Relaxed crystal structures

Bi5Se5S2 (C2/m), relaxed in r2SCAN+rVV10:
{"group": "C2/m", "cell": {"a": 13.542, "b": 4.266, "c": 12.147, "beta": 106.92}, "sites": [["Bi", "2a", 0, 0, 0], ["Bi", "4i", 0.12, 0, 0.4311], ["Bi", "4i", 0.3255, 0, 0.1794], ["Se", "2d", 0, 0.5, 0.5], ["Se", "4i", 0.2697, 0, 0.65], ["Se", "4i", 0.3407, 0, 0.9518], ["S", "4i", 0.0425, 0, 0.7879]]}

Ni2BiS (Pmma), relaxed in r2SCAN+rVV10:
{"group": "Pmma", "cell": {"a": 5.399, "b": 3.942, "c": 6.594}, "sites": [["Ni", "2a", 0, 0, 0], ["Ni", "2f", 0.25, 0.5, 0.1301], ["Bi", "2f", 0.25, 0.5, 0.7432], ["S", "2e", 0.25, 0, 0.2691]]}

Bi3Se2S2 (C2/m), relaxed in r2SCAN+rVV10:
{"group": "C2/m", "cell": {"a": 15.327, "b": 4.404, "c": 6.86, "beta": 117.63}, "sites": [["Bi", "2a", 0, 0, 0], ["Bi", "4i", 0.2707, 0, 0.2858], ["Se", "4i", 0.3721, 0, 0.0118], ["S", "4i", 0.1331, 0, 0.4567]]}

Ag3Bi8S13 (C2/m), relaxed in r2SCAN+rVV10:
{"group": "C2/m", "cell": {"a": 13.013, "b": 4.14, "c": 21.453, "beta": 93.75}, "sites": [["Ag", "2a", 0, 0, 0], ["Ag", "4i", 0.4131, 0, 0.6261], ["Bi", "4i", 0.0321, 0, 0.2146], ["Bi", "4i", 0.1386, 0, 0.5405], ["Bi", "4i", 0.2549, 0, 0.9175], ["Bi", "4i", 0.3104, 0, 0.2961], ["S", "2d", 0, 0.5, 0.5], ["S", "4i", 0.0535, 0, 0.6564], ["S", "4i", 0.103, 0, 0.1036], ["S", "4i", 0.2219, 0, 0.4222], ["S", "4i", 0.3291, 0, 0.7374], ["S", "4i", 0.357, 0, 0.0262], ["S", "4i", 0.3933, 0, 0.1859]]}

CeBi3S6 (P21/m), relaxed in r2SCAN+rVV10:
{"group": "P2_1/m", "cell": {"a": 11.494, "b": 4.008, "c": 11.638, "beta": 106.33}, "sites": [["Ce", "2e", 0.0403, 0.25, 0.1888], ["Bi", "2e", 0.1544, 0.25, 0.5922], ["Bi", "2e", 0.4335, 0.25, 0.3346], ["Bi", "2e", 0.6893, 0.25, 0.9826], ["S", "2e", 0.1114, 0.25, 0.9621], ["S", "2e", 0.4081, 0.25, 0.5847], ["S", "2e", 0.4716, 0.25, 0.1171], ["S", "2e", 0.7568, 0.25, 0.7823], ["S", "2e", 0.8041, 0.25, 0.2524], ["S", "2e", 0.9282, 0.25, 0.6117]]}

Bi3Se2S2 (C2/m), relaxed in PBEsol:
{"group": "C2/m", "cell": {"a": 15.495, "b": 4.335, "c": 6.922, "beta": 117.99}, "sites": [["Bi", "2a", 0, 0, 0], ["Bi", "4i", 0.2665, 0, 0.2814], ["Se", "4i", 0.3722, 0, 0.0137], ["S", "4i", 0.1359, 0, 0.4521]]}
